Relaxed surfaces of HfZrBe4 (P6/mmm)

Miller indices refer to the conventional cell with roughly a = 3.8 Å, c = 6.4 Å. A slab's termination, or an adsorbate's site, needn't be the most stable one. Unless it was free, the lattice is the bulk crystal's, which may come from another functional.

A (10-12) slab (20 Be, 5 Hf and 5 Zr atoms), relaxed in PBEsol:
30
Lattice="3.7731 0 0 0 9.1234 0 0 0 24.9728" pbc="T T F"
Zr 0 2.447 7.873
Hf 1.887 7.026 7.901
Be 1.887 0.615 8.015
Be 0 5.201 8.025
Be 1.887 4.318 8.501
Be 0 8.853 8.472
Be 0 6.889 9.649
Be 1.887 2.356 9.664
Be 1.887 6.064 10.333
Be 0 1.544 10.37
Hf 0 4.166 10.353
Zr 1.887 8.741 10.364
Be 1.887 4.731 12.029
Be 0 0.225 12.082
Hf 1.887 2.102 12.486
Zr 0 6.663 12.486
Be 0 3.978 12.89
Be 1.887 8.596 12.944
Hf 0 0.037 14.619
Be 0 2.659 14.603
Zr 1.887 4.586 14.609
Be 1.887 7.263 14.64
Be 1.887 1.848 15.309
Be 0 6.437 15.324
Be 0 4.474 16.501
Be 1.887 9.008 16.472
Be 0 8.126 16.948
Be 1.887 3.589 16.958
Zr 0 1.757 17.1
Hf 1.887 6.301 17.072

A (0001) slab (8 Be, 2 Hf and 2 Zr atoms), relaxed in PBEsol with the first 6 atoms held:
12
Lattice="3.7731 0 0 -1.8865 3.2676 0 0 0 26.0763" pbc="T T F"
Hf 0 0 10.683
Be 1.887 1.089 12.21
Be 0 2.178 12.21
Zr 0 0 13.866
Be 1.887 1.089 15.522
Be 0 2.178 15.522
Zr 0 0 7.581
Be 1.887 1.089 9.106
Be 0 2.178 9.106
Hf 0 0 17.082
Be 1.887 1.089 18.494
Be 0 2.178 18.494

A (11-24) slab (36 Be, 9 Hf and 9 Zr atoms), relaxed in PBEsol:
54
Lattice="6.5351 0 0 0 9.8728 0 0 0 24.8305" pbc="T T F"
Zr 3.268 3.715 7.612
Hf 3.268 8.646 7.658
Be 2.251 1.287 7.965
Be 4.284 1.287 7.965
Be 2.253 6.24 7.986
Be 4.282 6.24 7.986
Zr 0 2.154 8.691
Hf 0 7.106 8.693
Be 1.079 9.562 8.922
Be 5.456 9.562 8.922
Be 1.08 4.667 8.961
Be 5.456 4.667 8.961
Be 2.181 2.926 9.837
Be 4.354 2.926 9.837
Be 2.187 7.824 9.82
Be 4.348 7.824 9.82
Zr 3.268 0.401 10.163
Hf 3.268 5.326 10.164
Be 1.072 6.39 10.998
Be 5.463 6.39 10.998
Be 1.075 1.51 11.059
Be 5.46 1.51 11.059
Hf 0 3.921 11.28
Zr 0 8.867 11.281
Be 2.1 0.215 12.439
Be 4.435 0.215 12.439
Hf 3.268 2.663 12.415
Be 2.1 5.111 12.392
Be 4.435 5.111 12.392
Zr 3.268 7.6 12.415
Zr 0 6.332 13.549
Hf 0 1.406 13.551
Be 1.075 3.816 13.771
Be 5.46 3.816 13.771
Be 1.072 8.809 13.833
Be 5.463 8.809 13.833
Hf 3.268 0.001 14.667
Zr 3.268 4.925 14.668
Be 2.181 2.4 14.993
Be 4.354 2.4 14.993
Be 2.187 7.375 15.01
Be 4.348 7.375 15.01
Be 1.08 0.659 15.869
Be 5.456 0.659 15.869
Be 1.079 5.637 15.908
Be 5.456 5.637 15.908
Zr 0 3.172 16.14
Hf 0 8.093 16.137
Be 2.253 8.959 16.844
Be 4.282 8.959 16.844
Be 2.251 4.039 16.866
Be 4.284 4.039 16.866
Zr 3.268 1.611 17.219
Hf 3.268 6.553 17.173

A (10-13) slab (24 Be, 6 Hf and 6 Zr atoms), relaxed in PBEsol with the first 14 atoms held:
36
Lattice="3.7731 0 0 1.8865 11.6885 0 0 0 25.4757" pbc="T T F"
Be 1.887 5.213 10.857
Zr 1.887 7.941 11.059
Be 1.887 10.67 11.262
Hf 1.887 0.727 11.949
Be 3.773 9.757 11.855
Be 1.887 3.386 12.043
Be 3.773 2.472 12.637
Zr 3.773 5.201 12.839
Be 3.773 7.93 13.042
Be 1.887 7.017 13.635
Hf 1.887 9.675 13.729
Be 3.773 0.645 13.823
Be 3.773 11.42 14.416
Zr 1.887 2.461 14.619
Zr 3.773 1.785 7.736
Be 3.773 4.572 8.022
Be 1.887 3.633 8.401
Hf 1.887 6.332 8.449
Be 1.887 9.033 8.755
Be 3.773 8.078 9.168
Zr 3.773 10.78 9.269
Be 1.887 1.741 9.48
Be 3.773 0.823 10.103
Be 3.773 6.099 10.183
Hf 3.773 3.429 10.25
Be 1.887 5.159 14.893
Be 3.773 4.278 15.496
Hf 3.773 6.954 15.484
Be 3.773 9.547 15.496
Be 1.887 8.566 16.059
Zr 1.887 11.304 16.324
Be 3.773 2.289 16.514
Be 1.887 1.32 16.858
Be 1.887 6.579 17.213
Hf 1.887 3.951 17.281
Be 3.773 5.626 17.622
